Relaxed point defects in HfCaN2 (R-3m)

Each is one defect in a periodic cell, named by the atoms that it adds and removes. Nearby atoms may have rearranged, and its site needn't be the most stable one. Unless it was free, the lattice is the bulk crystal's, which may come from another functional.

One N vacancy (Ca18Hf18N35), relaxed in r2SCAN:
71
Lattice="-3.279 -7.5724 5.5825 -4.9184 6.6259 -11.1651 -1.6395 4.7328 -22.3301" pbc="T T T"
N -4.928 8.528 -29.097
Hf -6.559 9.365 -27.851
N -8.202 4.732 -26.719
N -6.561 7.588 -26.719
Ca -8.167 2.82 -25.154
Ca -6.563 5.673 -25.112
N -6.564 3.79 -23.518
N -4.911 6.628 -23.521
Hf -6.575 1.908 -22.337
Hf -4.888 4.73 -22.34
Hf -8.114 4.786 -22.267
N -8.213 2.847 -21.166
N -6.556 -0.007 -21.14
N -4.917 2.842 -21.137
N -6.575 5.671 -21.137
N -3.284 5.672 -21.138
Ca -3.31 3.766 -19.57
Ca -8.185 0.941 -19.525
Ca -4.921 0.945 -19.542
Ca -6.554 3.779 -19.525
Ca -4.913 6.625 -19.53
N -4.911 -0.942 -17.94
N -6.557 1.895 -17.939
N -3.271 1.898 -17.933
N -4.913 4.739 -17.936
Hf -6.561 0.005 -16.752
Hf -3.297 -0.024 -16.758
Hf -4.905 2.843 -16.752
Hf -8.192 2.842 -16.746
Hf -3.365 5.731 -16.685
N -8.202 0.944 -15.558
N -4.92 0.94 -15.553
N -6.564 3.786 -15.557
N -3.266 3.793 -15.581
N -4.907 6.612 -15.555
Ca -4.922 -0.912 -13.987
Ca -6.562 1.896 -13.961
Ca -3.288 1.891 -13.942
Ca -4.928 4.724 -13.941
N -6.561 -0.012 -12.352
N -3.278 -0.009 -12.354
N -4.918 2.839 -12.358
N -1.639 2.834 -12.358
Hf -4.92 0.937 -11.17
Hf -1.629 0.975 -11.169
Hf -6.56 3.776 -11.164
Hf -3.282 3.779 -11.169
Hf -4.916 6.615 -11.163
N -4.92 -0.969 -10.003
N -6.563 1.893 -9.978
N -3.28 1.892 -9.975
N -4.92 4.734 -9.974
Ca -4.921 -2.843 -8.39
Ca -6.557 0.009 -8.362
Ca -3.283 0.012 -8.363
Ca -4.919 2.845 -8.371
Ca -1.642 2.838 -8.378
N -6.558 -1.892 -6.776
N -3.274 -1.893 -6.775
N -4.92 0.942 -6.772
N -1.65 0.953 -6.774
Hf -4.926 -0.953 -5.59
Hf -1.665 -0.959 -5.585
Hf -3.262 1.869 -5.587
N -4.923 -2.839 -4.39
N -3.277 0.001 -4.393
Ca -3.277 -1.894 -2.792
Ca -1.638 0.948 -2.79
N -3.278 -3.79 -1.191
N -1.642 -0.942 -1.194
Hf -3.29 -5.644 -0.006
